Relaxed point defects in Pd2B (Pnnm)

Each is one defect in a periodic cell, named by the atoms that it adds and removes. Nearby atoms may have rearranged, and its site needn't be the most stable one. Unless it was free, the lattice is the bulk crystal's, which may come from another functional.

Sb in place of one Pd atom (B16Pd31Sb), relaxed in r2SCAN:
48
Lattice="-4.7014 -5.1473 6.2908 4.7014 -5.1473 6.2908 4.7014 5.1473 6.2908" pbc="T T T"
Pd 1.135 -0.848 1.565
Pd -1.154 -1.719 3.045
B -2.163 -2.468 4.612
B 2.309 -2.566 4.708
Pd 1.167 -0.777 4.704
Pd 1.186 -3.376 6.293
Pd -1.112 -1.749 6.293
Pd 3.488 -1.745 6.293
B 4.695 0.055 6.293
Pd 3.478 3.264 6.292
B 4.597 4.95 6.293
Pd 3.529 -4.342 7.84
Pd 1.14 -5.969 7.868
Pd -1.154 -4.325 7.864
B 2.309 -2.566 7.878
Pd 1.167 -0.777 7.882
Pd 5.864 -0.806 7.865
Pd 3.561 0.807 7.877
B -2.163 -2.467 7.973
Pd -1.212 -6.908 9.441
B -0.005 -5.157 9.432
B 4.73 -5.107 9.424
Pd 1.211 -3.408 9.441
Pd 5.931 -3.361 9.426
Pd 3.489 -1.76 9.436
B 4.697 -0.009 9.444
Pd 5.912 1.74 9.436
Pd -1.154 -1.719 9.54
Pd 1.162 -5.953 11.011
Pd 3.554 -4.357 10.986
Pd -1.141 -4.34 10.999
B 2.378 -2.588 11.01
B 7.005 -2.611 11.019
Pd 1.135 -0.848 11.021
Pd 5.842 -0.822 11.008
Pd 3.547 0.823 11.012
Pd 8.23 0.805 11.037
Sb 1.09 -8.416 12.584
B 4.705 -5.129 12.583
Pd 1.232 -3.383 12.584
Pd 5.85 -3.377 12.584
Pd 3.505 -1.76 12.584
B 4.717 -0.007 12.584
B 7.005 -2.611 14.147
Pd 3.554 -4.357 14.181
B 2.378 -2.588 14.158
B 4.73 -5.107 15.743
Pd 5.932 -3.361 15.741
